Relaxed structures from a DFT study of Ni substituting for Si at the (101) twin boundary in MnP-type NiSi

They can include metastable forms and reference structures, such as a clean host or a free molecule. Learned potentials proposed many of the starting structures, and made any amorphous part.

A periodic cell (Ni113Si111), relaxed in r2SCAN with the first 40 atoms held:
224
Lattice="6.6893 7.5588 0 -6.6893 7.5588 0 0 0 26.6576" pbc="T T T"
Si -4.18 5.128 0.208
Si 2.509 5.129 0.208
Si -0.836 4.463 0.3
Ni -2.244 6.385 0.345
Ni 0.572 6.385 0.345
Ni 4.445 6.385 0.345
Si -0.836 12.023 0.3
Ni 0.572 13.943 0.345
Ni -2.636 4.137 1.7
Ni 0.964 4.137 1.699
Ni -2.636 11.696 1.7
Ni 0.964 11.696 1.699
Si 0.841 1.821 1.822
Ni -4.182 7.773 1.778
Ni 2.507 7.773 1.778
Si -2.514 9.378 1.822
Si 0.841 9.38 1.822
Si 4.175 9.378 1.822
Ni -0.835 7.816 1.908
Ni 5.854 7.816 1.908
Ni -0.835 4.036 24.75
Ni -0.835 11.595 24.75
Si -2.514 5.599 24.836
Si 0.841 5.6 24.835
Si 4.175 5.599 24.836
Si 0.841 13.159 24.835
Ni 2.507 3.994 24.88
Ni 2.507 11.553 24.88
Ni -5.725 7.917 24.958
Ni -2.636 7.916 24.958
Ni 0.964 7.916 24.958
Ni 4.053 7.916 24.958
Ni -2.244 2.605 26.313
Ni 0.572 2.605 26.313
Ni -2.244 10.165 26.313
Ni 0.572 10.164 26.313
Si -0.836 8.243 26.357
Si 5.853 8.243 26.357
Si -4.18 8.908 26.449
Si 2.509 8.908 26.449
Si -2.507 6.302 2.585
Si 0.831 6.303 2.585
Si 4.182 6.305 2.585
Si 0.832 13.86 2.584
Si -0.836 4.367 3.194
Si -0.837 11.927 3.192
Si 2.507 4.406 3.315
Si 2.507 11.959 3.317
Si -4.183 8.86 3.828
Si 2.506 8.864 3.835
Si -0.839 1.304 3.884
Si -0.836 8.861 3.884
Ni -2.506 2.866 4.034
Ni 0.83 2.868 4.022
Ni -2.505 10.425 4.022
Ni 0.827 10.425 4.031
Ni -4.185 6.607 4.132
Ni -0.837 6.574 4.138
Ni 2.505 6.614 4.136
Ni -0.837 14.133 4.137
Ni -2.515 8.214 5.448
Ni -0.828 4.368 5.502
Ni 2.508 4.373 5.541
Ni -5.854 8.217 5.451
Ni 0.837 8.224 5.469
Ni 4.182 8.224 5.468
Ni -0.841 11.926 5.498
Ni 2.505 11.922 5.545
Si -2.507 5.945 5.675
Si 0.835 5.964 5.693
Si 4.183 5.958 5.679
Si 0.83 13.512 5.691
Si -2.497 2.868 6.309
Si 0.839 2.86 6.295
Si -2.509 10.415 6.287
Si 0.818 10.431 6.31
Si -0.821 0.944 7.048
Si -4.19 8.498 7.019
Si -0.846 8.502 7.035
Si 2.503 8.503 7.039
Si -4.188 5.407 7.644
Si -0.84 5.397 7.633
Si 2.509 5.418 7.646
Si -0.853 12.952 7.631
Ni -5.869 6.975 7.809
Ni -2.506 6.979 7.767
Ni 0.826 6.996 7.82
Ni 4.178 6.996 7.785
Ni -0.813 3.139 7.878
Ni 2.52 3.154 7.858
Ni -0.878 10.697 7.881
Ni 2.505 10.703 7.875
Ni -2.512 4.739 9.186
Ni 0.835 4.816 9.177
Ni 4.178 4.762 9.199
Ni -4.179 8.486 9.243
Ni 0.827 12.347 9.199
Ni -0.787 0.952 9.319
Ni -0.861 8.503 9.303
Ni 2.482 8.501 9.305
Si 0.917 2.538 9.482
Si 4.182 10.047 9.484
Si 0.806 10.058 9.452
Si -2.574 10.065 9.576
Si -2.524 6.96 9.994
Si 4.189 6.976 10.015
Si -5.789 6.973 10.105
Si 0.821 7.012 10.143
Si -4.188 5.035 10.753
Si -0.85 5.068 10.751
Si 2.493 5.061 10.754
Si -0.842 12.622 10.77
Ni 0.789 3.661 11.406
Ni 0.8 11.098 11.425
Ni 1.047 1.225 11.464
Si -0.981 2.022 11.516
Si 2.483 9.55 11.506
Si -0.938 9.556 11.509
Ni -2.538 3.608 11.56
Ni -0.992 7.225 11.629
Ni 2.641 7.236 11.632
Ni -2.52 11.234 11.569
Ni -3.932 7.11 11.682
Ni 5.697 7.199 11.659
Ni -0.56 4.998 13.014
Ni 2.238 4.987 12.992
Si -5.783 6.908 13.029
Si 0.83 6.915 13.007
Ni 2.239 12.479 13.005
Ni -0.506 12.563 13.019
Si 4.192 6.164 13.108
Si -2.501 6.155 13.154
Si -2.541 9.957 13.47
Si 0.887 3.11 13.568
Si 4.179 10.002 13.553
Si 0.816 10.663 13.637
Ni -0.54 1.209 13.657
Ni -4.445 8.774 13.701
Ni -0.563 8.753 13.67
Ni 2.237 8.756 13.674
Ni -0.927 3.429 15.02
Ni 2.647 3.437 15.031
Ni -0.995 10.976 15.015
Ni 2.623 10.976 15.042
Si 2.517 5.755 15.149
Ni -2.527 7.352 15.108
Ni 4.192 7.356 15.087
Si -4.192 5.739 15.154
Si -0.841 5.754 15.168
Ni -5.873 7.295 15.246
Ni 0.837 7.314 15.231
Si -0.86 13.289 15.179
Si -0.82 1.269 15.899
Si -4.192 8.821 15.909
Si -0.842 8.819 15.904
Si 2.507 8.816 15.916
Si 0.85 3.197 16.52
Si 0.818 10.753 16.518
Si -2.493 3.166 16.629
Si -2.513 10.718 16.645
Si -2.511 6.262 17.155
Si 0.838 6.274 17.212
Si 4.182 6.273 17.156
Si 0.83 13.818 17.224
Ni -0.825 4.703 17.352
Ni 2.504 4.708 17.354
Ni -0.84 12.254 17.366
Ni 2.502 12.255 17.354
Ni 0.835 0.99 17.474
Ni -2.513 8.515 17.463
Ni 4.193 8.522 17.457
Ni 0.829 8.555 17.469
Ni 0.836 3.201 18.831
Ni -4.178 6.909 18.786
Ni -0.846 6.912 18.789
Ni 2.515 6.92 18.785
Ni 5.844 6.911 18.796
Ni 0.829 10.76 18.831
Ni -2.503 3.202 18.864
Ni -2.514 10.759 18.874
Si -0.834 1.613 19.023
Si -4.185 9.175 19.012
Si -0.842 9.171 19.021
Si 2.508 9.184 19
Si -0.832 4.708 19.626
Si 2.505 4.715 19.622
Si -0.838 12.265 19.634
Si 2.507 12.266 19.621
Si -5.857 6.637 20.358
Si -2.508 6.633 20.363
Si 0.832 6.64 20.355
Si 4.18 6.633 20.364
Si 0.837 2.175 20.964
Si -2.51 9.725 20.978
Si 0.834 9.733 20.962
Si 4.183 9.727 20.973
Ni -4.182 8.141 21.116
Ni 2.508 8.148 21.111
Ni -2.513 4.431 21.199
Ni 0.842 4.436 21.196
Ni -0.835 8.145 21.154
Ni 5.855 8.145 21.155
Ni -2.518 11.991 21.204
Ni 0.843 11.992 21.196
Ni -0.836 2.793 22.517
Ni 2.505 2.829 22.526
Ni -0.837 10.352 22.518
Ni 2.506 10.387 22.521
Ni -5.86 6.644 22.631
Ni -2.505 6.643 22.631
Ni 0.829 6.645 22.629
Ni 4.184 6.644 22.631
Si -4.182 5.08 22.827
Si -0.837 5.079 22.772
Si 2.506 5.081 22.829
Si -0.837 12.638 22.772
Si -4.182 8.181 23.343
Si 2.507 8.181 23.341
Si -0.837 8.146 23.463
Si 5.853 8.146 23.463
Si 0.831 2.522 24.073
Si -2.507 10.083 24.073
Si 0.832 10.081 24.072
Si 4.183 10.082 24.073

A periodic cell (Ni113Si111), relaxed in r2SCAN with the first 40 atoms held:
224
Lattice="6.6893 7.5588 0 -6.6893 7.5588 0 0 0 26.6576" pbc="T T T"
Si -4.18 5.128 0.208
Si 2.509 5.129 0.208
Si -0.836 4.463 0.3
Ni -2.244 6.385 0.345
Ni 0.572 6.385 0.345
Ni 4.445 6.385 0.345
Si -0.836 12.023 0.3
Ni 0.572 13.943 0.345
Ni -2.636 4.137 1.7
Ni 0.964 4.137 1.699
Ni -2.636 11.696 1.7
Ni 0.964 11.696 1.699
Si 0.841 1.821 1.822
Ni -4.182 7.773 1.778
Ni 2.507 7.773 1.778
Si -2.514 9.378 1.822
Si 0.841 9.38 1.822
Si 4.175 9.378 1.822
Ni -0.835 7.816 1.908
Ni 5.854 7.816 1.908
Ni -0.835 4.036 24.75
Ni -0.835 11.595 24.75
Si -2.514 5.599 24.836
Si 0.841 5.6 24.835
Si 4.175 5.599 24.836
Si 0.841 13.159 24.835
Ni 2.507 3.994 24.88
Ni 2.507 11.553 24.88
Ni -5.725 7.917 24.958
Ni -2.636 7.916 24.958
Ni 0.964 7.916 24.958
Ni 4.053 7.916 24.958
Ni -2.244 2.605 26.313
Ni 0.572 2.605 26.313
Ni -2.244 10.165 26.313
Ni 0.572 10.164 26.313
Si -0.836 8.243 26.357
Si 5.853 8.243 26.357
Si -4.18 8.908 26.449
Si 2.509 8.908 26.449
Si -2.506 6.303 2.585
Si 0.831 6.301 2.584
Si 4.184 6.303 2.585
Si 0.832 13.862 2.585
Si -0.836 4.365 3.196
Si -0.836 11.928 3.194
Si 2.508 4.404 3.313
Si 2.507 11.96 3.316
Si -4.183 8.861 3.828
Si 2.509 8.864 3.828
Si -0.836 1.303 3.89
Si -0.835 8.859 3.884
Ni -2.504 2.866 4.034
Ni 0.831 2.866 4.031
Ni -2.504 10.425 4.022
Ni 0.828 10.426 4.022
Ni -4.183 6.609 4.133
Ni -0.835 6.571 4.138
Ni 2.507 6.61 4.131
Ni -0.836 14.136 4.141
Ni -2.512 8.213 5.448
Ni -0.831 4.364 5.505
Ni 2.516 4.365 5.539
Ni -5.841 8.224 5.469
Ni 0.85 8.217 5.451
Ni 4.169 8.225 5.467
Ni -0.834 11.932 5.501
Ni 2.502 11.926 5.544
Si -2.507 5.945 5.675
Si 0.842 5.953 5.69
Si 4.181 5.958 5.679
Si 0.836 13.522 5.694
Si -2.516 2.868 6.309
Si 0.848 2.871 6.31
Si -2.505 10.414 6.287
Si 0.826 10.419 6.295
Si -0.831 0.939 7.034
Si -4.171 8.507 7.039
Si -0.826 8.49 7.014
Si 2.494 8.509 7.053
Si -4.182 5.405 7.647
Si -0.833 5.399 7.63
Si 2.522 5.4 7.643
Si -0.841 12.969 7.632
Ni -5.851 6.995 7.82
Ni -2.512 6.979 7.768
Ni 0.847 6.975 7.808
Ni 4.181 6.995 7.785
Ni -0.835 3.14 7.87
Ni 2.547 3.14 7.885
Ni -0.852 10.709 7.852
Ni 2.482 10.701 7.883
Ni -2.501 4.739 9.186
Ni 0.843 4.787 9.199
Ni 4.187 4.762 9.2
Ni -0.837 8.485 9.241
Ni 0.833 12.374 9.177
Ni -0.811 0.942 9.305
Ni -4.155 8.503 9.303
Ni 2.458 8.512 9.32
Si 0.865 2.498 9.452
Si 4.178 10.048 9.484
Si 0.752 10.097 9.481
Si -2.442 10.063 9.577
Si -2.492 6.96 9.994
Si 4.172 6.976 10.015
Si -5.841 7.012 10.143
Si 0.77 6.971 10.104
Si -0.829 5.036 10.754
Si -4.168 5.067 10.75
Si 2.514 5.062 10.771
Si -0.822 12.621 10.756
Ni 0.87 3.538 11.425
Ni 0.881 11.22 11.406
Si -0.814 1.99 11.505
Ni 0.626 8.783 11.46
Si -4.082 9.556 11.509
Si 2.652 9.582 11.517
Ni -2.48 3.608 11.56
Ni -4.028 7.225 11.628
Ni 5.718 7.236 11.633
Ni -2.496 11.23 11.57
Ni -1.086 7.11 11.684
Ni 2.664 7.199 11.659
Ni -0.567 4.921 13.005
Ni 2.177 5.004 13.018
Si -5.848 6.915 13.007
Si 0.766 6.909 13.031
Ni -0.566 12.547 12.993
Ni 2.232 12.557 13.013
Si 4.168 6.163 13.109
Si -2.517 6.154 13.153
Si -2.478 9.951 13.471
Si 0.855 3.105 13.638
Si 4.181 10.002 13.554
Si 0.785 10.67 13.569
Ni -0.566 1.198 13.673
Ni -4.458 8.753 13.67
Ni -0.571 8.776 13.7
Ni 2.211 8.768 13.657
Ni -0.952 3.419 15.041
Ni 2.667 3.417 15.015
Ni -0.977 10.998 15.029
Ni 2.598 10.988 15.022
Ni -2.493 7.353 15.106
Ni 4.166 7.357 15.087
Si -0.828 5.741 15.155
Si 2.529 5.73 15.179
Si -4.18 5.755 15.168
Ni -5.857 7.315 15.231
Ni 0.855 7.297 15.247
Si -0.849 13.315 15.15
Si -0.835 1.258 15.915
Si -4.175 8.819 15.905
Si -0.825 8.822 15.908
Si 2.491 8.829 15.901
Si 0.853 3.195 16.518
Si 0.819 10.758 16.52
Si -2.523 3.167 16.628
Si -2.503 10.719 16.645
Si -2.507 6.264 17.155
Si 0.841 6.26 17.224
Si 4.179 6.275 17.157
Si 0.833 13.833 17.212
Ni -0.83 4.697 17.353
Ni 2.512 4.695 17.366
Ni -0.833 12.268 17.354
Ni 2.498 12.264 17.352
Ni 0.841 0.998 17.469
Ni -2.5 8.516 17.463
Ni 0.834 8.55 17.474
Ni 4.171 8.523 17.457
Ni 0.837 3.201 18.83
Ni -4.174 6.916 18.785
Ni -0.842 6.906 18.79
Ni 2.514 6.916 18.792
Ni 5.844 6.918 18.789
Ni 0.83 10.761 18.83
Ni -2.515 3.203 18.864
Ni -2.504 10.76 18.874
Si -0.84 1.619 19.013
Si -4.179 9.18 19.008
Si -0.835 9.168 19.026
Si 2.503 9.181 19.009
Si -0.835 4.703 19.625
Si 2.509 4.713 19.629
Si -0.834 12.269 19.626
Si 2.504 12.273 19.621
Si -5.857 6.641 20.355
Si -2.506 6.633 20.363
Si 0.832 6.638 20.359
Si 4.184 6.633 20.364
Si 0.836 2.175 20.961
Si -2.505 9.726 20.978
Si 0.835 9.735 20.964
Si 4.181 9.728 20.972
Ni -4.181 8.145 21.113
Ni 2.508 8.145 21.114
Ni -2.516 4.432 21.199
Ni 0.841 4.434 21.196
Ni -0.833 8.144 21.157
Ni 5.854 8.149 21.151
Ni -2.511 11.991 21.204
Ni 0.842 11.996 21.196
Ni -0.837 2.793 22.516
Ni -4.183 10.388 22.523
Ni -0.836 10.353 22.52
Ni 2.506 10.388 22.523
Ni -5.859 6.646 22.629
Ni -2.504 6.643 22.63
Ni 0.829 6.644 22.631
Ni 4.186 6.644 22.631
Si -4.182 5.081 22.827
Si -0.838 5.079 22.772
Si 2.507 5.081 22.828
Si -0.835 12.639 22.774
Si -4.182 8.181 23.342
Si 2.507 8.181 23.342
Si -0.836 8.147 23.465
Si 5.853 8.147 23.462
Si 0.832 2.523 24.072
Si -2.506 10.082 24.073
Si 0.832 10.081 24.073
Si 4.183 10.082 24.073

A periodic cell (Ni113Si111), relaxed in r2SCAN with the first 40 atoms held:
224
Lattice="6.6893 7.5588 0 -6.6893 7.5588 0 0 0 26.6576" pbc="T T T"
Si -4.18 5.128 0.208
Si 2.509 5.129 0.208
Si -0.836 4.463 0.3
Ni -2.244 6.385 0.345
Ni 0.572 6.385 0.345
Ni 4.445 6.385 0.345
Si -0.836 12.023 0.3
Ni 0.572 13.943 0.345
Ni -2.636 4.137 1.7
Ni 0.964 4.137 1.699
Ni -2.636 11.696 1.7
Ni 0.964 11.696 1.699
Si 0.841 1.821 1.822
Ni -4.182 7.773 1.778
Ni 2.507 7.773 1.778
Si -2.514 9.378 1.822
Si 0.841 9.38 1.822
Si 4.175 9.378 1.822
Ni -0.835 7.816 1.908
Ni 5.854 7.816 1.908
Ni -0.835 4.036 24.75
Ni -0.835 11.595 24.75
Si -2.514 5.599 24.836
Si 0.841 5.6 24.835
Si 4.175 5.599 24.836
Si 0.841 13.159 24.835
Ni 2.507 3.994 24.88
Ni 2.507 11.553 24.88
Ni -5.725 7.917 24.958
Ni -2.636 7.916 24.958
Ni 0.964 7.916 24.958
Ni 4.053 7.916 24.958
Ni -2.244 2.605 26.313
Ni 0.572 2.605 26.313
Ni -2.244 10.165 26.313
Ni 0.572 10.164 26.313
Si -0.836 8.243 26.357
Si 5.853 8.243 26.357
Si -4.18 8.908 26.449
Si 2.509 8.908 26.449
Si -2.506 6.304 2.586
Si 0.832 6.302 2.585
Si 4.182 6.304 2.586
Si 0.831 13.861 2.586
Si -0.836 4.368 3.196
Si -0.836 11.928 3.197
Si 2.507 4.404 3.317
Si 2.507 11.962 3.317
Si -4.181 8.861 3.832
Si 2.505 8.861 3.831
Si -0.839 1.301 3.888
Si -0.836 8.86 3.887
Ni -2.506 2.866 4.025
Ni 0.829 2.866 4.025
Ni -2.504 10.425 4.025
Ni 0.829 10.427 4.029
Ni -4.184 6.609 4.137
Ni -0.835 6.573 4.141
Ni 2.504 6.609 4.135
Ni -0.837 14.132 4.142
Ni -0.833 4.371 5.502
Ni 2.506 4.372 5.543
Ni -5.847 8.22 5.462
Ni -2.511 8.214 5.455
Ni 0.843 8.229 5.458
Ni 4.171 8.214 5.455
Ni -0.833 11.931 5.506
Ni 2.504 11.931 5.546
Si -2.506 5.949 5.686
Si 4.18 5.949 5.687
Si 0.835 5.969 5.707
Si 0.835 13.521 5.703
Si -2.517 2.855 6.293
Si 0.833 2.869 6.301
Si -2.498 10.415 6.293
Si 0.832 10.426 6.306
Si -4.183 8.503 7.034
Si -0.831 8.491 7.048
Si 5.855 8.496 7.029
Si 2.502 8.496 7.053
Si -0.823 5.412 7.647
Si -4.184 5.398 7.665
Si 2.489 5.42 7.661
Si -0.838 12.951 7.652
Ni -5.857 6.982 7.834
Ni -2.519 6.983 7.781
Ni 0.832 6.994 7.801
Ni 4.188 6.983 7.782
Ni -0.857 3.139 7.852
Ni 2.525 3.142 7.857
Ni -0.842 10.701 7.866
Ni 2.511 10.703 7.87
Ni 0.832 4.732 9.13
Ni -2.472 4.768 9.207
Ni 4.147 4.768 9.207
Ni 0.834 12.308 9.195
Ni -0.815 0.931 9.306
Ni -4.203 8.491 9.306
Ni -0.924 8.514 9.306
Ni 2.595 8.515 9.307
Si 0.835 2.506 9.437
Si 0.835 9.935 9.462
Si -2.543 10.086 9.51
Si 4.215 10.086 9.51
Si -2.503 6.953 10.017
Si 4.174 6.953 10.017
Si -5.855 6.967 10.153
Ni 0.836 7 10.329
Si -4.179 5.03 10.742
Si -0.714 5.247 10.728
Si 2.384 5.245 10.726
Si -0.839 12.589 10.743
Ni 0.834 3.571 11.411
Ni 0.835 11.074 11.41
Si -0.824 1.982 11.507
Si -4.197 9.542 11.508
Si -0.873 9.541 11.475
Si 2.542 9.542 11.477
Ni -2.444 3.632 11.559
Ni -4.037 7.211 11.638
Ni 5.706 7.211 11.639
Ni -2.574 11.191 11.559
Ni -1.186 7.276 11.778
Ni 2.856 7.276 11.779
Si 0.835 7.024 12.809
Ni -0.54 5.006 12.997
Ni 2.21 5.005 12.996
Si -5.854 6.913 13.006
Ni -0.525 12.517 12.986
Ni 2.196 12.517 12.986
Si -2.552 6.101 13.152
Si 4.221 6.1 13.152
Si -2.518 9.982 13.512
Si 4.189 9.982 13.513
Si 0.835 3.136 13.62
Si 0.835 10.673 13.634
Ni -0.552 1.198 13.674
Ni -4.467 8.757 13.674
Ni -0.566 8.794 13.673
Ni 2.237 8.794 13.674
Ni -0.971 3.421 15.024
Ni 2.642 3.419 15.025
Ni -0.973 10.989 15.03
Ni 2.642 10.988 15.032
Ni -2.51 7.34 15.1
Ni 0.835 7.278 15.144
Ni 4.178 7.34 15.1
Si -4.184 5.743 15.156
Si -0.849 5.73 15.165
Si 2.518 5.73 15.164
Ni -5.855 7.305 15.232
Si -0.838 13.302 15.156
Si -0.837 1.258 15.91
Si -4.181 8.816 15.911
Si -0.824 8.809 15.902
Si 2.495 8.809 15.904
Si 0.835 3.193 16.517
Si 0.834 10.748 16.518
Si -2.507 3.16 16.644
Si -2.509 10.719 16.645
Si -2.504 6.262 17.159
Si 0.836 6.274 17.17
Si 4.175 6.262 17.159
Si 0.835 13.828 17.216
Ni -0.823 4.699 17.354
Ni 2.495 4.699 17.354
Ni -0.83 12.258 17.351
Ni 2.501 12.258 17.351
Ni 0.834 0.993 17.466
Ni -2.5 8.513 17.46
Ni 0.834 8.544 17.459
Ni 4.175 8.514 17.46
Ni 0.833 3.197 18.829
Ni -4.172 6.914 18.782
Ni -0.835 6.911 18.784
Ni 2.504 6.915 18.779
Ni 5.842 6.911 18.786
Ni 0.833 10.762 18.83
Ni -2.509 3.202 18.871
Ni -2.51 10.761 18.871
Si -0.839 1.611 19.019
Si -4.182 9.178 19.005
Si -0.835 9.171 19.02
Si 2.503 9.18 19.006
Si -0.83 4.707 19.625
Si 2.502 4.713 19.621
Si -0.835 12.267 19.625
Si 2.506 12.272 19.62
Si -5.857 6.64 20.353
Si -2.502 6.633 20.357
Si 0.832 6.636 20.358
Si 4.177 6.633 20.358
Si 0.836 2.172 20.961
Si -2.508 9.725 20.976
Si 0.836 9.735 20.961
Si 4.182 9.726 20.976
Ni -4.18 8.142 21.111
Ni 2.507 8.144 21.111
Ni -2.513 4.432 21.197
Ni 0.842 4.432 21.198
Ni -0.833 8.145 21.152
Ni 5.853 8.144 21.151
Ni -2.516 11.991 21.198
Ni 0.842 11.995 21.193
Ni -0.836 2.792 22.517
Ni -4.183 10.386 22.523
Ni -0.836 10.352 22.516
Ni 2.505 10.388 22.522
Ni -5.86 6.643 22.627
Ni -2.503 6.642 22.627
Ni 0.83 6.643 22.629
Ni 4.184 6.643 22.627
Si -4.182 5.08 22.827
Si -0.837 5.079 22.772
Si 2.507 5.079 22.828
Si -0.837 12.638 22.771
Si -4.182 8.179 23.34
Si 2.507 8.181 23.341
Si -0.836 8.146 23.462
Si 5.853 8.145 23.462
Si 0.832 2.521 24.072
Si -2.506 10.082 24.073
Si 0.832 10.081 24.072
Si 4.183 10.082 24.072

A periodic cell (Ni113Si111), relaxed in r2SCAN with the first 40 atoms held:
224
Lattice="6.6893 7.5588 0 -6.6893 7.5588 0 0 0 26.6576" pbc="T T T"
Si -4.18 5.128 0.208
Si 2.509 5.129 0.208
Si -0.836 4.463 0.3
Ni -2.244 6.385 0.345
Ni 0.572 6.385 0.345
Ni 4.445 6.385 0.345
Si -0.836 12.023 0.3
Ni 0.572 13.943 0.345
Ni -2.636 4.137 1.7
Ni 0.964 4.137 1.699
Ni -2.636 11.696 1.7
Ni 0.964 11.696 1.699
Si 0.841 1.821 1.822
Ni -4.182 7.773 1.778
Ni 2.507 7.773 1.778
Si -2.514 9.378 1.822
Si 0.841 9.38 1.822
Si 4.175 9.378 1.822
Ni -0.835 7.816 1.908
Ni 5.854 7.816 1.908
Ni -0.835 4.036 24.75
Ni -0.835 11.595 24.75
Si -2.514 5.599 24.836
Si 0.841 5.6 24.835
Si 4.175 5.599 24.836
Si 0.841 13.159 24.835
Ni 2.507 3.994 24.88
Ni 2.507 11.553 24.88
Ni -5.725 7.917 24.958
Ni -2.636 7.916 24.958
Ni 0.964 7.916 24.958
Ni 4.053 7.916 24.958
Ni -2.244 2.605 26.313
Ni 0.572 2.605 26.313
Ni -2.244 10.165 26.313
Ni 0.572 10.164 26.313
Si -0.836 8.243 26.357
Si 5.853 8.243 26.357
Si -4.18 8.908 26.449
Si 2.509 8.908 26.449
Si -2.502 6.304 2.585
Si 0.835 6.3 2.586
Si 4.18 6.302 2.587
Si 0.83 13.862 2.585
Si -0.835 4.367 3.192
Si -0.836 11.926 3.191
Si 2.508 4.395 3.326
Si 2.508 11.966 3.312
Si -4.181 8.867 3.834
Si 2.507 8.853 3.828
Si -0.835 1.298 3.89
Si -0.834 8.857 3.891
Ni -2.507 2.864 4.018
Ni 0.826 2.866 4.035
Ni -2.5 10.424 4.035
Ni 0.834 10.423 4.02
Ni -4.182 6.613 4.132
Ni -0.829 6.571 4.142
Ni 2.505 6.6 4.141
Ni -0.839 14.13 4.14
Ni 4.171 8.203 5.45
Ni -0.838 4.37 5.498
Ni -5.841 8.223 5.468
Ni -2.512 8.221 5.464
Ni 0.849 8.206 5.46
Ni -0.823 11.928 5.495
Ni 2.51 11.934 5.539
Ni 2.508 4.362 5.561
Si 4.176 5.939 5.694
Si -2.508 5.958 5.677
Si 0.846 5.95 5.716
Si 0.841 13.524 5.69
Si 0.826 2.866 6.319
Si -2.493 10.422 6.312
Si 0.851 10.409 6.286
Si 4.169 10.402 6.277
Si -0.82 8.488 7.046
Si 2.509 8.484 7.044
Si 5.846 8.488 7.034
Si -4.179 8.508 7.051
Si -4.179 5.412 7.649
Si -0.864 5.4 7.613
Si -0.8 12.956 7.609
Si 2.508 5.39 7.737
Ni -0.889 3.124 7.845
Ni -5.849 6.998 7.831
Ni -2.509 6.998 7.789
Ni 0.835 6.982 7.832
Ni 4.187 6.98 7.78
Ni -0.794 10.68 7.85
Ni 2.518 3.137 7.885
Ni 2.519 10.704 7.865
Ni 0.723 4.745 9.1
Ni -2.39 12.268 9.089
Ni -2.509 4.761 9.2
Ni 0.849 12.354 9.193
Ni -4.179 8.521 9.323
Ni -0.79 8.483 9.332
Ni 2.508 8.48 9.311
Ni 5.819 8.473 9.31
Si 0.811 2.504 9.449
Si 0.858 10.059 9.446
Si -2.488 10.081 9.544
Si 4.168 10.061 9.502
Si 4.091 6.805 10.03
Si -2.498 6.977 10.022
Si -5.865 7.017 10.148
Si 0.963 6.85 10.19
Si -0.822 5.073 10.743
Ni 2.514 5.12 10.653
Si -0.834 12.614 10.736
Si -4.178 5.087 10.754
Ni 0.753 3.528 11.431
Ni 0.845 11.112 11.419
Si -0.879 1.951 11.483
Si -0.817 9.531 11.51
Si -4.178 9.65 11.511
Si 2.523 9.564 11.507
Ni -2.501 3.605 11.563
Ni -0.941 7.219 11.632
Ni 5.682 7.208 11.625
Ni -4.049 7.267 11.625
Ni -2.44 11.163 11.62
Ni 2.708 7.319 11.705
Ni 2.15 4.925 13.013
Ni -0.578 4.991 12.996
Si 4.132 6.01 13.011
Si -5.865 6.927 12.99
Si 0.876 6.901 12.999
Ni -0.521 12.532 12.987
Ni 2.225 12.554 12.988
Si -2.514 6.228 13.103
Si 4.174 9.969 13.531
Si 0.81 3.121 13.65
Si -2.501 9.922 13.555
Si 0.845 10.686 13.638
Ni -0.555 1.207 13.657
Ni -0.538 8.742 13.674
Ni -4.474 8.765 13.665
Ni 2.22 8.781 13.689
Ni -0.995 3.436 15.027
Ni 2.632 3.411 15.033
Ni 4.161 7.323 15.026
Ni -0.967 10.987 15.022
Ni 2.647 11.001 15.035
Si 2.512 5.722 15.138
Ni -2.512 7.374 15.091
Si -0.86 13.302 15.139
Si -4.177 5.762 15.152
Si -0.851 5.758 15.155
Ni -5.871 7.311 15.22
Ni 0.852 7.299 15.227
Si -0.858 1.254 15.892
Si -4.198 8.815 15.912
Si -0.822 8.818 15.909
Si 2.514 8.821 15.913
Si 0.82 3.199 16.514
Si 0.835 10.762 16.517
Si -2.508 10.722 16.638
Si -2.513 3.159 16.655
Si -2.51 6.275 17.148
Si 4.174 6.271 17.123
Si 0.837 6.266 17.209
Si 0.826 13.829 17.2
Ni -0.836 12.264 17.348
Ni -0.836 4.707 17.355
Ni 2.502 4.7 17.35
Ni 2.5 12.269 17.351
Ni 0.815 0.996 17.46
Ni -2.507 8.521 17.458
Ni 4.181 8.513 17.462
Ni 0.84 8.553 17.467
Ni 0.828 3.202 18.826
Ni -4.184 6.917 18.777
Ni -0.843 6.913 18.786
Ni 2.517 6.917 18.78
Ni 5.838 6.913 18.782
Ni 0.83 10.763 18.829
Ni -2.512 3.209 18.88
Ni -2.512 10.76 18.867
Si -0.842 1.615 19.023
Si -4.19 9.18 18.999
Si -0.838 9.173 19.018
Si 2.505 9.182 19.008
Si -0.833 4.712 19.627
Si 2.505 4.714 19.617
Si -0.839 12.269 19.621
Si 2.501 12.277 19.62
Si -5.863 6.641 20.352
Si -2.51 6.638 20.357
Si 0.834 6.641 20.354
Si 4.181 6.633 20.36
Si 0.835 2.177 20.96
Si -2.51 9.726 20.973
Si 0.833 9.736 20.962
Si 4.18 9.728 20.979
Ni -4.185 8.146 21.109
Ni 2.506 8.145 21.112
Ni -2.517 4.435 21.198
Ni 0.843 4.437 21.194
Ni -0.835 8.146 21.151
Ni 5.853 8.146 21.153
Ni -2.517 11.99 21.198
Ni 0.838 11.996 21.193
Ni -0.836 2.794 22.517
Ni -4.184 10.388 22.522
Ni -0.838 10.352 22.517
Ni 2.504 10.388 22.522
Ni -5.862 6.645 22.627
Ni -2.506 6.643 22.627
Ni 0.83 6.645 22.628
Ni 4.184 6.644 22.629
Si -4.185 5.081 22.827
Si -0.837 5.08 22.771
Si 2.507 5.081 22.828
Si -0.838 12.638 22.771
Si -4.182 8.18 23.339
Si 2.507 8.181 23.341
Si -0.837 8.145 23.461
Si 5.852 8.147 23.463
Si 0.832 2.522 24.072
Si -2.507 10.082 24.072
Si 0.83 10.081 24.072
Si 4.183 10.083 24.072
